Relaxed structures from a DFT study of the aqueous cleavage of the Si-C bond of Si(OH)3-CH2CH2SiH3 (a cluster model of SiC or SiCO) by OH⁻; 3 further explicit waters

They can include metastable forms and fragments. Learned potentials proposed many of the starting structures.

The reactants' complex (2 C, 17 H, 7 O and 2 Si atoms, charge -1, singlet), relaxed in B3LYP-D4 in a continuum of water:
28
pbc="F F F"
O -1.701 -1.835 -0.433
Si -0.539 -0.657 -0.526
O -0.294 -0.455 -2.178
O -0.956 0.74 0.144
C 1.004 -1.387 0.231
C 2.229 -0.447 0.152
Si 3.773 -1.16 0.937
O -0.143 1.216 2.623
O -4.23 -0.895 -1.023
O -3.431 1.53 -0.088
O 0.403 2.832 -0.788
H -0.446 1.021 1.686
H 0.116 0.383 -2.44
H -2.62 -1.565 -0.675
H 0.786 -1.639 1.285
H 1.226 -2.348 -0.267
H 2.463 -0.197 -0.899
H 2.012 0.516 0.648
H 3.54 -1.455 2.377
H 4.163 -2.435 0.274
H 4.926 -0.223 0.841
H 0.816 1.083 2.598
H -4.379 -0.844 -1.979
H -4.035 0.037 -0.741
H -2.456 1.262 -0.007
H -3.446 2.244 -0.743
H 1.327 2.634 -0.577
H -0.105 2.045 -0.432

The products' complex (2 C, 17 H, 7 O and 2 Si atoms, charge -1, singlet), relaxed in B3LYP-D4 in a continuum of water:
28
pbc="F F F"
O -2.468 0.545 -0.336
Si -1.823 1.075 1.086
O -1.356 2.655 0.835
O -3.148 1.232 2.085
C 1.227 1.483 -1.53
C 0.937 -0.014 -1.703
Si 2.338 -1.14 -1.174
O -0.665 0.165 1.671
O -2.107 -2.11 -0.95
O 1.683 1.104 2.385
O -0.407 -2.35 1.137
H -2.347 -0.407 -0.571
H -0.52 2.777 0.361
H -2.961 1.481 3.001
H 0.364 2.096 -1.84
H 1.447 1.731 -0.479
H 0.046 -0.3 -1.122
H 0.701 -0.245 -2.757
H 1.975 -2.571 -1.348
H 2.694 -0.922 0.255
H 3.564 -0.878 -1.98
H 2.093 1.804 -2.132
H -1.59 -2.186 -1.766
H -1.463 -2.308 -0.218
H 0.783 0.756 2.098
H 2.301 0.741 1.734
H -0.789 -2.845 1.876
H -0.511 -1.368 1.385

An intermediate (2 C, 17 H, 7 O and 2 Si atoms, charge -1, singlet), relaxed in B3LYP-D4 in a continuum of water:
28
pbc="F F F"
O -1.136 1.686 -1.258
Si -0.846 1.327 0.395
O -0.813 2.6 1.521
O -2.612 1.167 0.709
C -0.447 -0.459 0.897
C -0.884 -1.506 -0.157
Si -0.404 -3.255 0.308
O 0.916 1.648 0.071
O 2.364 -0.151 -1.285
O 2.552 1.474 2.21
O 0.398 0.504 -3.234
H -2.083 1.69 -1.46
H -1.684 2.74 1.919
H -3.003 0.359 0.35
H 0.632 -0.567 1.093
H -0.955 -0.672 1.853
H -1.977 -1.48 -0.318
H -0.433 -1.286 -1.14
H -0.849 -4.249 -0.708
H 1.075 -3.37 0.439
H -1.001 -3.641 1.617
H -0.181 0.937 -2.564
H 1.831 0.498 -0.744
H 2.179 -1.014 -0.885
H 1.941 1.532 1.426
H 3.199 0.798 1.963
H 1.077 2.516 -0.328
H 1.144 0.172 -2.692
